Relaxed point defects in SnHfO4 (Pmmm)

Each is one defect in a periodic cell, named by the atoms that it adds and removes. Nearby atoms may have rearranged, and its site needn't be the most stable one. Unless it was free, the lattice is the bulk crystal's, which may come from another functional.

O in place of one Sn atom (Hf24O97Sn23, charge -4), loosely relaxed in r2SCAN:
144
Lattice="0 6.7919 -6.4199 0 6.7919 6.4199 20.3723 0 0" pbc="T T T"
O 20.276 5.448 -4.815
O 6.787 5.471 -4.814
O 13.594 5.453 -4.815
Hf 10.109 6.787 -4.815
Sn 16.998 6.762 -4.815
O 7.22 8.087 -4.814
O 13.589 8.095 -4.815
O 20.205 8.096 -4.816
Sn 3.369 3.443 -3.254
O 5.48 3.411 -3.188
O 8.913 6.73 -3.186
O 18.285 6.745 -3.206
Sn 0.024 6.775 -3.208
Hf 6.69 6.815 -3.21
O 11.524 6.782 -3.203
Hf 13.559 6.776 -3.211
O 15.657 6.774 -3.212
O 1.285 10.115 -3.231
Sn 3.376 10.218 -3.159
Hf 10.115 10.171 -3.217
O 12.267 10.169 -3.205
O 14.904 10.16 -3.217
Sn 16.966 10.161 -3.211
O 19.015 10.18 -3.212
O 1.954 6.923 -3.099
O 4.844 6.662 -2.867
Sn 3.297 6.807 -1.679
O 16.95 2.049 -1.605
O 3.4 2.117 -1.648
O 10.198 2.066 -1.609
Hf 6.814 3.427 -1.62
Hf 13.575 3.378 -1.597
Sn 20.351 3.363 -1.605
O 3.227 4.714 -1.614
O 10.22 4.697 -1.593
O 16.933 4.689 -1.602
O 20.28 5.428 -1.578
O 6.987 5.481 -1.602
O 13.597 5.453 -1.605
Hf 10.142 6.776 -1.604
Sn 16.99 6.763 -1.608
O 6.873 8.148 -1.572
O 13.595 8.095 -1.604
O 20.195 8.102 -1.573
O 16.951 8.841 -1.606
O 3.399 8.908 -1.561
O 10.198 8.858 -1.601
Hf 6.815 10.219 -1.591
Hf 13.575 10.169 -1.613
Sn 20.351 10.155 -1.606
O 3.227 11.505 -1.601
O 10.22 11.489 -1.618
O 16.933 11.481 -1.61
O 1.953 0.122 -0.112
Sn 3.378 3.431 -0.054
O 5.45 3.606 -0.119
Hf 6.687 0.024 0.001
O 1.285 3.325 0.019
O 8.099 3.386 0.027
Hf 10.115 3.379 0.006
O 12.267 3.377 -0.005
O 14.904 3.369 0.007
Sn 16.966 3.37 0
O 19.015 3.389 0
O 4.676 6.747 0.005
O 18.271 6.745 0.01
O 2.027 6.793 0.013
Hf 6.72 6.758 -0.004
O 8.881 6.796 0.024
O 11.527 6.775 0.001
Hf 13.565 6.774 -0.001
O 15.653 6.77 -0.004
Sn 20.363 6.772 -0.003
O 1.252 10.123 -0.006
Sn 3.369 10.238 0.042
O 5.48 10.203 -0.023
O 8.144 10.198 0.045
Hf 10.17 10.185 0.003
O 12.285 10.171 -0.003
O 14.911 10.162 -0.003
Sn 16.97 10.165 0
O 19.008 10.185 0.006
O 8.911 13.521 -0.023
O 18.285 13.536 -0.006
Sn 0.024 13.567 -0.004
O 11.524 13.573 -0.007
Hf 13.558 13.567 0.001
O 15.657 13.565 0.001
O 5.084 1.76 1.599
O 16.959 2.049 1.605
O 3.64 2.137 1.601
O 10.235 2.063 1.605
Hf 6.596 3.267 1.604
Hf 13.551 3.376 1.605
Sn 20.342 3.353 1.604
O 3.306 4.708 1.605
O 10.222 4.703 1.605
O 16.937 4.688 1.605
O 6.783 5.449 1.606
O 20.323 5.439 1.604
O 13.594 5.453 1.605
Sn 3.365 6.782 1.604
Hf 10.161 6.782 1.605
Sn 16.973 6.763 1.605
O 6.783 8.106 1.604
O 13.595 8.095 1.605
O 20.28 8.089 1.604
O 3.394 8.811 1.604
O 16.946 8.84 1.605
O 10.245 8.861 1.604
Hf 6.724 10.206 1.604
Hf 13.586 10.171 1.605
Sn 20.356 10.18 1.604
O 3.333 11.437 1.605
O 10.256 11.5 1.605
O 16.929 11.483 1.605
O 8.099 3.387 3.182
O 4.676 6.749 3.204
O 18.271 6.746 3.199
O 2.027 6.795 3.195
Hf 6.72 6.758 3.214
O 8.88 6.798 3.186
O 11.527 6.775 3.209
Hf 13.564 6.774 3.211
O 15.653 6.771 3.213
Sn 20.363 6.772 3.211
O 1.252 10.123 3.215
O 8.144 10.198 3.165
Hf 10.17 10.184 3.207
O 12.285 10.171 3.212
O 14.911 10.162 3.212
Sn 16.97 10.165 3.209
O 19.008 10.184 3.203
O 5.45 3.598 3.327
O 20.278 5.428 4.786
O 6.988 5.481 4.81
O 13.597 5.453 4.814
Hf 10.14 6.776 4.814
Sn 16.989 6.763 4.817
O 6.87 8.148 4.784
O 13.594 8.095 4.814
O 20.198 8.102 4.782
Sn 3.297 6.806 4.887
O 4.842 6.651 6.075

O in place of one Sn atom (Hf24O97Sn23, charge -1, atomic moments summing to 0.9 μB), loosely relaxed in r2SCAN:
144
Lattice="0 6.7919 -6.4199 0 6.7919 6.4199 20.3723 0 0" pbc="T T T"
O 15.655 6.788 -6.41
O 18.259 6.788 -6.403
Sn 20.286 6.751 -6.369
O 2.901 6.229 -5.136
O 20.298 5.436 -4.793
O 6.811 5.488 -4.839
O 13.593 5.48 -4.811
Hf 10.147 6.807 -4.817
Sn 16.954 6.789 -4.792
O 6.801 8.138 -4.834
O 13.6 8.12 -4.811
O 20.352 8.077 -4.811
O 1.303 3.402 -3.2
Hf 10.175 3.414 -3.219
O 12.275 3.409 -3.207
O 14.921 3.402 -3.209
Sn 16.984 3.392 -3.199
O 5.415 3.451 -3.227
Hf 6.688 6.813 -3.229
O 8.878 6.808 -3.217
O 11.513 6.806 -3.212
Hf 13.563 6.8 -3.205
O 15.657 6.79 -3.185
O 18.279 6.794 -3.203
Sn 20.333 6.769 -3.181
O 1.275 10.189 -3.193
Sn 16.977 10.185 -3.203
O 19.037 10.182 -3.203
Sn 3.364 3.37 -3.138
O 1.941 6.702 -3.065
O 4.792 6.717 -3.032
Sn 3.385 6.769 -1.666
O 3.356 8.851 -1.653
O 3.356 11.482 -1.683
O 3.316 2.034 -1.582
O 10.203 2.092 -1.617
O 16.97 2.071 -1.596
Hf 6.794 3.43 -1.611
Hf 13.593 3.404 -1.604
Sn 20.362 3.381 -1.574
O 3.345 4.671 -1.567
O 10.198 4.728 -1.609
O 16.991 4.713 -1.597
O 20.272 5.447 -1.566
O 6.879 5.483 -1.589
O 13.598 5.479 -1.602
Hf 10.15 6.807 -1.623
Sn 16.993 6.79 -1.583
O 13.603 8.121 -1.601
O 20.293 8.1 -1.578
O 6.846 8.151 -1.6
O 10.198 8.885 -1.608
O 16.976 8.867 -1.595
Hf 6.791 10.215 -1.634
Hf 13.591 10.196 -1.602
Sn 20.353 10.162 -1.598
O 10.204 11.522 -1.616
O 16.983 11.507 -1.596
Sn 3.371 10.151 -0.111
Hf 6.739 0.028 -0.017
O 8.887 0.019 -0.019
O 11.518 0.015 -0.007
Hf 13.565 0.008 0.003
O 1.281 3.419 0.01
Sn 3.38 3.361 0.043
O 5.469 3.421 -0.035
O 8.12 3.405 -0.007
Hf 10.182 3.407 -0.006
O 12.281 3.402 -0.001
O 14.92 3.406 0.004
Sn 16.978 3.394 0.009
O 19.035 3.353 0.025
Sn 0.002 6.776 0.018
O 2.059 6.842 -0.011
Hf 6.78 6.818 -0.025
O 8.883 6.82 0.012
O 11.53 6.805 -0.02
Hf 13.589 6.799 0
O 15.677 6.792 0.019
O 18.304 6.793 0.024
O 4.701 6.853 -0.005
O 1.296 10.159 -0.004
O 5.428 10.233 -0.023
O 8.106 10.215 -0.001
Hf 10.176 10.205 -0.007
O 12.276 10.202 -0.001
O 14.92 10.195 0.007
Sn 16.979 10.186 0.009
O 19.044 10.189 0.014
O 2.118 13.213 0.103
O 3.175 11.61 1.471
O 3.342 2.124 1.583
O 10.212 2.091 1.598
O 16.959 2.071 1.614
Sn 0 3.374 1.618
Hf 6.759 3.405 1.589
Hf 13.59 3.404 1.607
O 10.217 4.73 1.597
O 16.988 4.715 1.615
O 3.378 4.781 1.595
O 6.806 5.49 1.586
O 13.596 5.479 1.607
O 20.363 5.465 1.63
Sn 3.383 6.823 1.573
Hf 10.215 6.808 1.587
Sn 17.011 6.79 1.623
O -0.001 8.094 1.632
O 6.803 8.149 1.584
O 13.599 8.12 1.607
O 10.215 8.886 1.598
O 16.987 8.866 1.616
O 3.368 8.981 1.596
Hf 6.766 10.226 1.584
Hf 13.586 10.196 1.608
Sn 20.363 10.157 1.615
O 10.209 11.523 1.597
O 16.985 11.505 1.618
Sn 3.374 3.348 3.138
O 4.738 6.861 3.134
O 5.468 3.421 3.206
O 8.121 3.41 3.183
Hf 10.181 3.408 3.201
O 12.281 3.405 3.213
O 14.919 3.406 3.213
Sn 0.022 6.776 3.238
O 2.089 6.828 3.224
Hf 6.828 6.818 3.189
O 8.901 6.818 3.181
O 11.535 6.805 3.209
Hf 13.586 6.799 3.211
O 15.678 6.792 3.211
O 18.319 6.796 3.244
O 19.056 10.134 3.236
O 8.103 10.213 3.176
O 6.876 5.484 4.762
O 13.601 5.48 4.816
Sn 3.485 6.762 4.769
Hf 10.179 6.807 4.814
Sn 16.971 6.788 4.824
O 13.606 8.12 4.816
O 6.854 8.154 4.766
O 0.012 5.466 4.855
O 0.073 8.071 4.883
O 4.819 6.755 6.19

O in place of one Sn atom (Hf24O97Sn23, charge -3, atomic moments summing to 0.9 μB), loosely relaxed in r2SCAN:
144
Lattice="0 6.7919 -6.4199 0 6.7919 6.4199 20.3723 0 0" pbc="T T T"
O 6.808 5.428 -4.814
O 13.597 5.456 -4.815
O 20.278 5.469 -4.815
Hf 10.179 6.77 -4.816
Sn 17.014 6.768 -4.815
O 7 8.063 -4.816
O 13.587 8.096 -4.815
O 20.238 8.117 -4.816
O 4.699 8.451 -4.812
Sn 3.371 3.457 -3.262
O 5.485 3.37 -3.182
Hf 6.748 6.743 -3.201
O 8.924 6.736 -3.208
Sn 0.034 6.791 -3.208
O 11.539 6.771 -3.194
Hf 13.586 6.777 -3.209
O 15.672 6.777 -3.214
O 18.301 6.762 -3.204
O 1.277 10.171 -3.223
Hf 10.131 10.163 -3.217
O 12.262 10.168 -3.204
O 14.902 10.163 -3.219
Sn 16.962 10.165 -3.211
O 19.013 10.185 -3.208
O 1.965 6.907 -3.109
O 5.424 10.248 -3.123
O 4.865 6.831 -2.918
Sn 3.306 6.852 -1.697
O 10.193 2.057 -1.606
O 16.951 2.055 -1.606
O 3.36 2.154 -1.643
Hf 6.818 3.355 -1.615
Hf 13.583 3.381 -1.598
Sn 20.332 3.383 -1.614
O 10.203 4.689 -1.594
O 16.937 4.695 -1.602
O 3.324 4.765 -1.644
O 6.92 5.426 -1.581
O 20.279 5.447 -1.579
O 13.601 5.455 -1.604
Hf 10.158 6.768 -1.603
Sn 16.999 6.769 -1.607
O 6.928 8.099 -1.569
O 13.597 8.098 -1.604
O 20.226 8.12 -1.573
O 10.194 8.848 -1.603
O 16.95 8.847 -1.605
O 3.36 8.946 -1.566
Hf 6.819 10.15 -1.592
Hf 13.584 10.173 -1.612
Sn 20.333 10.175 -1.597
O 10.204 11.481 -1.616
O 16.937 11.487 -1.609
O 3.314 11.555 -1.569
O 1.965 0.115 -0.106
O 5.421 3.44 -0.077
Sn 3.336 3.497 -0.083
O 1.278 3.38 0.012
O 8.088 3.362 0.049
Hf 10.129 3.371 0.007
O 12.261 3.376 -0.007
O 14.902 3.372 0.008
Sn 16.962 3.374 0.001
O 19.014 3.393 -0.002
Hf 6.735 6.743 -0.002
O 2.042 6.785 0.008
O 4.683 6.769 -0.01
O 8.88 6.76 0.023
O 11.528 6.772 -0.004
Hf 13.577 6.777 -0.001
O 15.661 6.773 -0.004
O 18.278 6.761 0.01
Sn 20.366 6.786 -0.001
O 1.26 10.169 -0.004
O 5.486 10.164 -0.026
O 8.138 10.177 0.033
Hf 10.182 10.172 0.002
O 12.282 10.17 -0.004
O 14.911 10.168 -0.002
Sn 16.969 10.169 0.001
O 19.008 10.195 0.011
Hf 6.742 13.531 -0.012
O 8.924 13.528 -0.002
O 11.539 13.562 -0.017
Hf 13.586 13.569 -0.001
O 15.672 13.569 0.003
O 18.302 13.554 -0.007
Sn 3.371 10.251 0.05
O 3.376 2.092 1.612
O 10.23 2.051 1.605
O 16.962 2.053 1.605
Hf 6.61 3.278 1.611
Hf 13.555 3.38 1.605
Sn 20.323 3.372 1.605
O 3.361 4.713 1.602
O 10.22 4.692 1.605
O 16.941 4.693 1.604
O 6.765 5.411 1.603
O 13.589 5.456 1.605
O 20.326 5.455 1.604
Sn 3.368 6.807 1.602
Hf 10.175 6.77 1.605
Sn 16.981 6.769 1.605
O 6.804 8.077 1.605
O 13.592 8.098 1.605
O 20.307 8.107 1.605
O 3.387 8.828 1.604
O 10.232 8.849 1.605
O 16.942 8.846 1.605
Hf 6.733 10.163 1.606
Hf 13.592 10.174 1.605
Sn 20.352 10.203 1.605
O 3.404 11.46 1.605
O 10.251 11.486 1.605
O 16.933 11.491 1.605
O 8.09 3.359 3.163
Hf 6.734 6.741 3.211
O 2.042 6.785 3.197
O 4.682 6.767 3.211
O 8.88 6.761 3.185
O 11.528 6.772 3.213
Hf 13.576 6.777 3.211
O 15.661 6.773 3.213
O 18.278 6.761 3.199
Sn 20.366 6.786 3.21
O 1.26 10.17 3.214
O 8.137 10.178 3.181
Hf 10.181 10.172 3.208
O 12.282 10.17 3.213
O 14.91 10.168 3.212
Sn 16.969 10.169 3.208
O 19.008 10.195 3.198
Sn 3.338 3.498 3.291
O 6.935 5.425 4.787
O 20.278 5.447 4.788
O 13.601 5.455 4.813
Hf 10.155 6.768 4.812
Sn 16.999 6.769 4.816
O 6.928 8.098 4.777
O 13.597 8.098 4.813
O 20.225 8.121 4.781
Sn 3.305 6.849 4.902
O 4.869 6.806 6.105
Sn 0.035 6.791 6.416

Hf in place of one O atom (Hf25O95Sn24, charge +2), loosely relaxed in r2SCAN:
144
Lattice="0 6.7919 -6.4199 0 6.7919 6.4199 20.3723 0 0" pbc="T T T"
O 0.225 5.31 -4.83
O 6.836 5.51 -4.83
O 13.606 5.467 -4.815
Hf 10.247 6.804 -4.806
Sn 16.965 6.755 -4.806
Sn 3.535 6.916 -4.834
O 13.6 8.105 -4.807
O 6.786 8.156 -4.783
O 20.159 8.245 -4.549
O 5.41 3.507 -3.256
O 2.081 6.784 -3.27
O 8.092 3.434 -3.185
Hf 10.199 3.413 -3.205
O 12.267 3.402 -3.211
Sn 3.361 3.459 -3.238
O 19.013 3.537 -3.206
Sn 0.013 6.704 -3.237
O 4.72 6.736 -3.218
O 18.333 6.652 -3.228
Hf 6.848 6.811 -3.205
O 8.888 6.803 -3.211
O 11.534 6.794 -3.193
Hf 13.604 6.783 -3.205
O 15.693 6.766 -3.191
O 1.308 10.147 -3.194
O 14.912 10.178 -3.214
O 3.402 8.817 -1.673
Sn 20.255 10.029 -1.668
O 16.998 2.042 -1.624
O 10.189 2.087 -1.61
O 3.406 2.163 -1.619
Hf 6.756 3.437 -1.602
Hf 13.581 3.39 -1.6
Sn 20.367 3.464 -1.644
O 3.302 4.734 -1.612
O 10.179 4.729 -1.595
O 17.003 4.679 -1.577
O 0.071 5.468 -1.588
O 6.772 5.509 -1.589
O 13.606 5.466 -1.597
Sn 3.374 6.761 -1.624
Hf 10.208 6.805 -1.595
Sn 17.015 6.752 -1.604
O 20.361 8.031 -1.628
O 6.774 8.149 -1.618
O 13.604 8.108 -1.609
O 17.062 8.836 -1.624
O 10.177 8.881 -1.61
Hf 6.842 10.23 -1.616
Hf 13.592 10.184 -1.608
O 10.19 11.522 -1.603
O 16.968 11.477 -1.586
O 3.165 11.462 -1.412
O 8.934 0.05 0.002
O 11.542 0.002 0
Hf 13.606 0 -0.001
O 18.264 0.022 -0.002
O 4.854 0.098 0.009
Hf 6.911 0.058 0.002
Sn 20.167 0.67 0
O 19.09 3.229 -0.002
O 1.289 3.269 -0.001
Sn 16.959 3.337 -0.002
Sn 3.377 3.439 0.001
O 8.065 3.41 0.001
Hf 10.173 3.401 0.001
O 12.256 3.392 -0.001
O 14.91 3.363 -0.001
O 5.42 3.453 0.003
O 18.339 6.742 -0.003
Sn 0.009 6.785 -0.002
O 2.067 6.844 0.002
O 4.674 6.842 0.005
Hf 6.798 6.842 0.003
O 8.859 6.821 0.001
O 11.525 6.809 0.002
Hf 13.611 6.795 0
O 15.702 6.799 -0.002
Sn 3.545 9.911 -0.005
O 1.294 10.085 -0.001
O 14.917 10.143 -0.001
Sn 16.958 10.143 -0.002
O 19.054 10.134 -0.003
O 5.503 10.197 0.002
O 8.121 10.209 0.001
Hf 10.214 10.197 0.001
O 12.277 10.188 0
Hf 1.508 12.147 -0.014
O 15.673 13.572 -0.001
O 3.163 11.492 1.402
O 16.998 2.042 1.621
O 3.397 2.149 1.615
O 10.189 2.087 1.611
Hf 6.756 3.436 1.606
Hf 13.581 3.39 1.599
Sn 20.365 3.464 1.64
O 3.304 4.73 1.614
O 10.178 4.729 1.597
O 17.003 4.679 1.574
O 0.064 5.468 1.582
O 6.767 5.51 1.596
O 13.606 5.466 1.596
Sn 3.374 6.764 1.633
Hf 10.203 6.805 1.599
Sn 17.014 6.752 1.6
O 20.352 8.035 1.621
O 6.77 8.149 1.625
O 13.605 8.108 1.609
O 17.061 8.836 1.62
O 10.175 8.881 1.612
Hf 6.844 10.231 1.618
Hf 13.593 10.184 1.607
O 10.191 11.522 1.605
O 16.97 11.477 1.583
O 3.401 8.83 1.67
Sn 20.257 10.033 1.663
O 8.092 3.435 3.189
Hf 10.199 3.413 3.206
O 12.267 3.403 3.211
Sn 16.95 3.389 3.204
Sn 3.359 3.45 3.237
O 19.011 3.536 3.202
Sn 0.009 6.707 3.228
O 4.708 6.742 3.237
O 18.331 6.654 3.225
Hf 6.838 6.811 3.213
O 8.882 6.804 3.214
O 11.532 6.794 3.195
Hf 13.602 6.783 3.204
O 15.691 6.766 3.188
O 1.311 10.151 3.19
O 14.913 10.179 3.212
Sn 16.951 10.181 3.212
O 5.41 3.497 3.256
O 2.07 6.789 3.254
O 20.163 8.245 4.547
O 0.222 5.309 4.819
O 6.833 5.509 4.836
O 13.607 5.467 4.814
Hf 10.243 6.805 4.807
Sn 16.963 6.756 4.802
O 13.601 8.105 4.806
O 6.783 8.156 4.79
Sn 3.507 6.929 4.853

Hf in place of one O atom (Hf25O95Sn24, charge +4), loosely relaxed in r2SCAN:
144
Lattice="0 6.7919 -6.4199 0 6.7919 6.4199 20.3723 0 0" pbc="T T T"
O 0.24 5.502 -5.034
O 6.795 5.528 -4.836
O 13.611 5.466 -4.811
Sn 16.893 6.747 -4.793
Hf 10.213 6.808 -4.808
Sn 3.498 6.973 -4.79
O 13.604 8.102 -4.809
O 6.724 8.167 -4.789
O 0.047 8.161 -4.72
O 5.402 3.502 -3.268
O 2.068 6.739 -3.252
O 18.353 6.693 -3.271
Hf 10.215 3.419 -3.202
O 12.272 3.403 -3.208
Sn 3.371 3.482 -3.229
O 8.092 3.456 -3.164
O 19.036 3.465 -3.176
Sn 0.015 6.71 -3.229
O 4.698 6.748 -3.212
Hf 6.844 6.827 -3.205
O 8.867 6.806 -3.204
O 11.519 6.797 -3.206
Hf 13.579 6.783 -3.202
O 15.69 6.768 -3.164
O 14.917 10.167 -3.214
Sn 16.939 10.165 -3.221
O 1.283 10.249 -3.145
O 3.331 8.812 -1.73
Sn 20.217 10.016 -1.658
O 17.026 2.03 -1.612
O 10.175 2.089 -1.61
O 3.322 2.175 -1.628
Sn 0.012 3.447 -1.612
Hf 13.581 3.388 -1.596
Hf 6.755 3.454 -1.599
O 3.322 4.736 -1.604
O 10.18 4.736 -1.593
O 17.046 4.678 -1.587
O 0.053 5.461 -1.602
O 6.715 5.532 -1.577
O 13.604 5.464 -1.597
Sn 3.368 6.747 -1.626
Hf 10.217 6.81 -1.597
Sn 17.026 6.752 -1.601
O 20.362 8.028 -1.638
O 13.601 8.107 -1.608
O 6.768 8.175 -1.627
O 17.107 8.838 -1.618
O 10.17 8.886 -1.614
Hf 13.587 10.182 -1.61
Hf 6.891 10.255 -1.631
O 10.174 11.526 -1.606
O 16.997 11.47 -1.6
O 3.194 11.456 -1.393
O 11.508 -0.001 0
O 4.736 0.103 -0.001
Hf 6.871 0.076 0
O 8.882 0.061 0
Sn 20.067 0.414 0
O 19.098 3.215 0
Sn 16.963 3.347 0
O 1.315 3.364 0
Sn 3.382 3.442 0
O 5.401 3.439 0
O 8.051 3.42 0
Hf 10.177 3.405 0
O 12.259 3.383 0
O 14.923 3.372 0
O 18.354 6.745 0
Sn 0.007 6.764 0
O 2.06 6.835 -0.001
O 8.856 6.832 0
O 11.527 6.814 0
Hf 13.616 6.792 0
O 15.72 6.797 0
Hf 6.831 6.878 0
O 4.638 7.036 0
Sn 3.699 9.672 0
O 1.281 9.96 0
O 14.918 10.141 0
Sn 16.935 10.146 0
O 5.547 10.217 0
O 8.13 10.226 0
Hf 10.227 10.201 0
O 12.282 10.197 0
O 19.056 10.182 0
Hf 1.76 11.877 0
O 18.201 13.519 0
Hf 13.56 13.58 0
O 15.647 13.559 0
O 3.194 11.455 1.392
O 17.026 2.03 1.612
O 10.175 2.089 1.61
O 3.322 2.175 1.628
Sn 0.013 3.447 1.612
Hf 13.581 3.388 1.595
Hf 6.755 3.454 1.599
O 3.322 4.736 1.604
O 10.18 4.736 1.593
O 17.046 4.678 1.587
O 0.053 5.461 1.602
O 6.715 5.532 1.576
O 13.604 5.464 1.597
Sn 3.368 6.747 1.625
Hf 10.217 6.81 1.597
Sn 17.026 6.752 1.601
O 20.362 8.028 1.638
O 13.601 8.107 1.607
O 6.768 8.175 1.626
O 17.107 8.838 1.618
O 10.17 8.886 1.614
Hf 13.587 10.182 1.61
Hf 6.891 10.255 1.631
O 10.174 11.526 1.605
O 16.997 11.47 1.6
O 3.331 8.811 1.73
Sn 20.217 10.016 1.658
O 1.283 10.249 3.145
Hf 10.215 3.419 3.201
O 12.272 3.403 3.208
Sn 3.371 3.482 3.228
O 8.092 3.456 3.163
O 19.036 3.466 3.176
Sn 0.015 6.71 3.229
O 4.699 6.747 3.21
Hf 6.844 6.827 3.204
O 8.867 6.806 3.204
O 11.519 6.797 3.205
Hf 13.579 6.783 3.202
O 15.69 6.768 3.164
O 14.917 10.167 3.214
Sn 16.939 10.165 3.221
O 5.402 3.502 3.268
O 2.069 6.738 3.252
O 18.354 6.692 3.271
O 0.047 8.161 4.72
O 6.795 5.528 4.836
O 13.611 5.466 4.811
Sn 16.893 6.747 4.793
Hf 10.213 6.808 4.807
Sn 3.499 6.972 4.789
O 13.604 8.101 4.808
O 6.723 8.167 4.788
O 0.24 5.502 5.034

Hf in place of one O atom (Hf25O95Sn24, charge +6), loosely relaxed in r2SCAN:
144
Lattice="0 6.7919 -6.4199 0 6.7919 6.4199 20.3723 0 0" pbc="T T T"
O 6.703 5.421 -4.819
Sn 2.029 5.517 -4.818
O 13.57 5.491 -4.817
O 0.021 5.646 -4.818
Hf 10.238 6.761 -4.817
Sn 16.951 6.892 -4.816
Hf 4.73 8.021 -4.814
O 13.58 8.128 -4.816
O 0.072 8.279 -4.817
O 5.474 9.632 -3.491
O 1.43 3.755 -3.371
O 8.105 9.988 -3.268
O 12.252 3.401 -3.207
O 14.913 3.439 -3.223
Sn 16.958 3.494 -3.211
O 19.081 3.504 -3.201
O 8.808 6.679 -3.224
O 2.055 6.754 -3.234
O 4.92 6.83 -3.224
O 11.483 6.773 -3.203
Hf 13.601 6.809 -3.208
O 15.671 6.852 -3.202
O 18.29 6.942 -3.215
Hf 10.279 10.147 -3.214
O 8.019 3.537 -3.13
Sn 20.277 7.094 -3.144
Hf 6.944 6.139 -2.946
O 3.575 4.7 -1.661
O 20.355 5.651 -1.659
Sn 3.408 6.777 -1.663
O 6.852 7.83 -1.715
O 3.341 8.86 -1.707
Hf 6.845 9.852 -1.69
O 10.104 2.047 -1.62
O 17.012 2.172 -1.617
Hf 13.625 3.415 -1.606
Sn 20.349 3.604 -1.622
O 10.143 4.689 -1.586
O 17.027 4.811 -1.613
O 13.581 5.49 -1.602
Hf 10.243 6.765 -1.579
Sn 16.978 6.888 -1.593
O 13.567 8.131 -1.603
O 10.107 8.839 -1.597
O 17.012 8.964 -1.598
Hf 13.625 10.206 -1.608
Sn 20.348 10.396 -1.592
O 10.14 11.48 -1.625
O 17.027 11.603 -1.602
O 3.34 2.069 -1.508
Hf 6.843 3.064 -1.523
O 0.15 8.32 -1.529
O 3.575 11.492 -1.55
O 6.661 5.154 -1.27
Hf 6.939 12.943 -0.268
Sn 20.275 0.303 -0.071
O 5.523 9.993 -0.059
O 8.023 10.307 -0.082
O 4.918 0.043 0.013
Hf 13.601 0.018 -0.004
O 15.671 0.062 -0.012
O 18.289 0.151 0.001
Hf 10.279 3.353 0
O 12.281 3.399 0.003
O 14.93 3.439 -0.009
Sn 3.282 3.524 -0.028
Sn 16.982 3.487 -0.007
O 19.071 3.478 -0.027
O 1.286 3.62 -0.023
O 2.101 6.731 -0.042
O 8.816 6.736 -0.008
Hf 6.792 6.807 0.03
O 11.49 6.787 0.019
Hf 13.617 6.809 0.004
Sn 0.011 6.875 -0.008
O 4.695 6.878 -0.03
O 15.691 6.865 0.016
O 18.345 6.92 -0.01
Sn 3.493 10.017 -0.035
Hf 10.249 10.177 -0.006
O 12.253 10.191 -0.007
O 14.913 10.231 0.009
Sn 16.957 10.285 -0.004
O 19.081 10.295 -0.013
O 2.052 13.547 0.019
O 8.806 13.474 0.011
O 11.483 13.567 -0.011
O 8.106 3.194 0.054
O 1.43 10.546 0.157
O 5.474 2.842 0.279
O 10.199 2.029 1.604
O 3.08 2.173 1.605
O 17.015 2.171 1.603
Hf 13.644 3.412 1.603
Hf 6.964 3.616 1.602
Sn 20.298 3.557 1.602
O 3.589 4.728 1.603
O 10.065 4.676 1.602
O 17.045 4.803 1.602
O 6.652 5.492 1.603
O 13.591 5.488 1.603
O 0.017 5.592 1.602
Sn 3.365 6.774 1.604
Hf 10.187 6.768 1.603
Sn 17.025 6.883 1.603
O 6.843 8.093 1.606
O 13.567 8.134 1.604
O 0.16 8.176 1.603
O 3.34 8.803 1.604
O 10.034 8.858 1.606
O 17.074 8.973 1.603
Hf 6.838 10.105 1.602
Hf 13.599 10.207 1.603
Sn 20.23 10.15 1.603
O 3.729 11.348 1.602
O 10.139 11.478 1.602
O 17.04 11.604 1.602
O 12.281 3.401 3.203
O 14.931 3.44 3.215
Sn 3.28 3.528 3.235
Sn 16.982 3.487 3.212
O 19.071 3.478 3.232
O 1.284 3.621 3.229
O 2.1 6.73 3.249
O 8.816 6.733 3.214
Hf 6.792 6.804 3.177
O 11.489 6.784 3.189
Hf 13.617 6.809 3.203
Sn 0.011 6.875 3.213
O 4.696 6.874 3.238
O 15.691 6.864 3.19
O 18.345 6.92 3.215
Sn 3.493 10.019 3.241
Hf 10.249 10.181 3.213
O 5.522 9.997 3.265
O 6.664 5.154 4.485
O 0.149 8.32 4.734
O 13.581 5.49 4.81
Hf 10.241 6.764 4.786
Sn 16.978 6.889 4.799
O 13.567 8.131 4.809
O 20.353 5.651 4.865
Sn 3.407 6.779 4.871
O 6.85 7.834 4.918
